Relaxed structures from a DFT study of one Ru atom on free-standing monolayer 1H-MoS2 with one S vacancy in the upper face, at 6% biaxial tension

They can include metastable forms and reference structures, such as a clean host or a free molecule. Learned potentials proposed many of the starting structures, and made any amorphous part.

A slab (Mo27RuS53, net moment 2 μB), relaxed in r2SCAN+rVV10:
81
Lattice="15.1323 8.7367 0 -15.1323 8.7367 0 0 0 17" pbc="T T F"
S -1.679 2.882 6.913
S 1.675 2.882 6.913
S -6.72 5.801 6.938
S -3.373 5.824 6.925
S 3.37 5.824 6.925
S 6.716 5.801 6.938
S -0.002 5.851 6.923
S -5.022 8.726 6.927
S -1.68 8.736 6.911
S 1.676 8.736 6.911
S 5.018 8.726 6.927
S -6.713 11.63 6.941
S -3.373 11.635 6.919
S -0.002 11.648 6.915
S 3.369 11.635 6.918
S 6.71 11.63 6.941
S -1.716 14.566 6.917
S 1.712 14.566 6.917
S 10.059 5.807 6.959
S -11.607 8.721 6.991
S -8.33 8.706 6.952
S 8.326 8.706 6.952
S 11.603 8.721 6.991
S -10.042 11.61 6.979
S 10.038 11.61 6.979
S 5.07 14.544 6.959
Ru -0.002 1.132 7.388
Mo -3.396 3.901 8.432
Mo -0.002 3.942 8.417
Mo 3.392 3.901 8.432
Mo -5.036 6.787 8.428
Mo -1.684 6.807 8.421
Mo 1.68 6.807 8.421
Mo 5.033 6.788 8.428
Mo -6.676 9.688 8.446
Mo -3.346 9.7 8.422
Mo -0.002 9.703 8.413
Mo 3.342 9.7 8.422
Mo 6.672 9.688 8.447
Mo -5.046 12.593 8.441
Mo -1.701 12.606 8.412
Mo 1.698 12.606 8.411
Mo 5.042 12.593 8.44
Mo -0.002 15.399 8.403
Mo -11.722 6.781 8.465
Mo -8.361 6.772 8.454
Mo 8.358 6.772 8.455
Mo 11.718 6.781 8.465
Mo -9.951 9.655 8.5
Mo 9.948 9.655 8.5
Mo -8.383 12.608 8.45
Mo 8.379 12.607 8.45
Mo -13.023 9.776 8.598
Mo 13.019 9.777 8.598
S -0.002 0.062 9.401
S -6.703 5.806 9.95
S -3.371 5.835 9.928
S 3.367 5.835 9.928
S 6.7 5.806 9.95
S -0.002 5.855 9.925
S -5 8.722 9.937
S -1.671 8.739 9.923
S 1.668 8.739 9.923
S 4.996 8.722 9.937
S -6.703 11.631 9.95
S -3.352 11.632 9.93
S -0.002 11.643 9.904
S 3.349 11.632 9.93
S 6.699 11.631 9.95
S -10.048 11.656 9.95
S 10.045 11.656 9.95
S -5.078 14.518 9.947
S -1.683 14.529 9.93
S 1.679 14.529 9.93
S 5.075 14.518 9.947
S -1.758 3.016 9.971
S 1.754 3.016 9.972
S -8.286 8.692 9.979
S 8.282 8.692 9.98
S -11.537 8.643 10.089
S 11.534 8.643 10.089

A slab (Mo27RuS53), relaxed in r2SCAN+rVV10:
81
Lattice="15.1323 8.7367 0 -15.1323 8.7367 0 0 0 17" pbc="T T F"
S -2.261 2.538 6.689
S 1.91 3.095 7.042
S 11.377 8.477 6.985
S -6.715 5.81 7.133
S -3.334 5.823 7.088
S -11.566 8.704 7.071
S -8.325 8.71 7.139
S -5.016 8.697 7.139
S 8.231 8.674 7.131
S -3.391 11.572 7.148
S 9.901 11.595 7.082
S -1.767 14.411 7.123
S 1.74 14.491 7.14
S -10.049 5.814 7.153
S 6.709 5.806 7.168
S 3.427 5.947 7.203
S 0.146 6.036 7.185
S -1.654 8.749 7.166
S 1.727 8.829 7.19
S 5.017 8.765 7.179
S -6.708 11.589 7.155
S 0.002 11.629 7.18
S 6.673 11.645 7.152
S -9.985 11.665 7.166
S 3.387 11.659 7.165
S -5.139 14.439 7.154
Ru -0.241 2.285 7.805
S -0.017 17.404 8.076
Mo 12.87 9.535 8.4
Mo -3.472 3.83 8.464
Mo -13.071 9.84 8.507
Mo -11.701 6.795 8.64
Mo -8.361 6.783 8.647
Mo -5.008 6.758 8.622
Mo 9.887 9.619 8.596
Mo -9.967 9.689 8.647
Mo 8.356 12.605 8.63
Mo -0.055 15.19 8.617
Mo -3.483 15.419 8.623
Mo 3.517 3.993 8.669
Mo 8.346 6.749 8.662
Mo -1.629 6.822 8.652
Mo 5.08 6.844 8.697
Mo 1.77 6.963 8.739
Mo -6.681 9.656 8.658
Mo -3.363 9.667 8.658
Mo 0.019 9.729 8.684
Mo 6.665 9.713 8.673
Mo 3.385 9.766 8.698
Mo -5.065 12.529 8.665
Mo -1.748 12.532 8.668
Mo -8.348 12.601 8.67
Mo 1.721 12.591 8.671
Mo 5.051 12.629 8.668
Mo 0.367 4.304 8.773
S -1.559 2.858 9.68
S 1.927 3.01 10.148
S -3.333 5.712 10.069
S -6.689 5.802 10.137
S 11.542 8.634 10.116
S -11.674 8.756 10.134
S 10.064 11.61 10.061
S -10.052 5.839 10.152
S 6.736 5.802 10.187
S 3.455 5.906 10.214
S -8.338 8.701 10.165
S -5.012 8.663 10.154
S -1.685 8.733 10.162
S 8.303 8.7 10.163
S 5.043 8.776 10.206
S 1.72 8.868 10.228
S -6.704 11.582 10.177
S -3.393 11.569 10.178
S -9.989 11.652 10.162
S -0.008 11.652 10.169
S 3.39 11.686 10.196
S 6.715 11.662 10.171
S -5.106 14.477 10.151
S -1.763 14.46 10.161
S 1.7 14.529 10.154
S 0.062 6.095 10.311

A slab (Mo27RuS53), relaxed in r2SCAN+rVV10:
81
Lattice="15.1323 8.7367 0 -15.1323 8.7367 0 0 0 17" pbc="T T F"
S -0.001 6.087 6.738
S -6.722 5.802 6.899
S -3.405 5.808 6.915
S 3.403 5.808 6.915
S 6.719 5.802 6.899
S -11.607 8.685 6.943
S -8.312 8.694 6.891
S -5.013 8.72 6.89
S 5.011 8.719 6.89
S 8.31 8.694 6.891
S 11.605 8.686 6.943
S -1.696 8.784 6.882
S 1.694 8.784 6.882
S -10.008 11.616 6.939
S -6.686 11.623 6.889
S -3.362 11.637 6.896
S 3.361 11.637 6.896
S 6.684 11.622 6.889
S 10.006 11.617 6.939
S -0.001 11.653 6.924
S -5.062 14.531 6.925
S -1.703 14.529 6.941
S 1.703 14.528 6.94
S 5.06 14.531 6.925
S -1.812 2.934 7.013
S 1.81 2.934 7.013
Mo -0.001 4.082 8.193
S -0.002 0.134 8.271
Mo -8.361 6.768 8.407
Mo -5.045 6.793 8.406
Mo -1.711 6.849 8.363
Mo 1.708 6.849 8.363
Mo 5.043 6.792 8.406
Mo 8.359 6.768 8.407
Mo -9.916 9.645 8.434
Mo 9.915 9.646 8.434
Mo -6.666 9.681 8.398
Mo -3.359 9.711 8.399
Mo -0.001 9.712 8.397
Mo 3.357 9.711 8.399
Mo 6.664 9.681 8.398
Mo -8.339 12.6 8.403
Mo -5.039 12.581 8.405
Mo -1.715 12.579 8.431
Mo 1.714 12.578 8.431
Mo 5.037 12.58 8.405
Mo 8.336 12.6 8.404
Mo -3.494 3.9 8.483
Mo 3.492 3.899 8.482
Mo 0 15.273 8.482
Mo -3.424 15.488 8.452
Mo 3.422 15.487 8.453
Mo -12.998 9.765 8.581
Mo 12.995 9.767 8.583
Ru -0.003 2.63 9.792
S -0.001 5.881 9.787
S -6.72 5.802 9.911
S 6.718 5.802 9.91
S -3.379 5.865 9.913
S 3.377 5.864 9.912
S -8.275 8.688 9.927
S -5.013 8.725 9.908
S -1.684 8.748 9.893
S 1.682 8.748 9.893
S 5.011 8.724 9.908
S 8.273 8.688 9.927
S -9.921 11.62 9.923
S -6.681 11.617 9.909
S -3.377 11.614 9.924
S -0.001 11.621 9.912
S 3.376 11.614 9.925
S 6.679 11.616 9.909
S 9.918 11.62 9.923
S -5.099 14.503 9.914
S 5.098 14.502 9.914
S -11.49 8.614 10.013
S 11.487 8.613 10.013
S -1.723 14.48 9.98
S 1.721 14.479 9.981
S -2.243 2.709 10.263
S 2.239 2.708 10.261
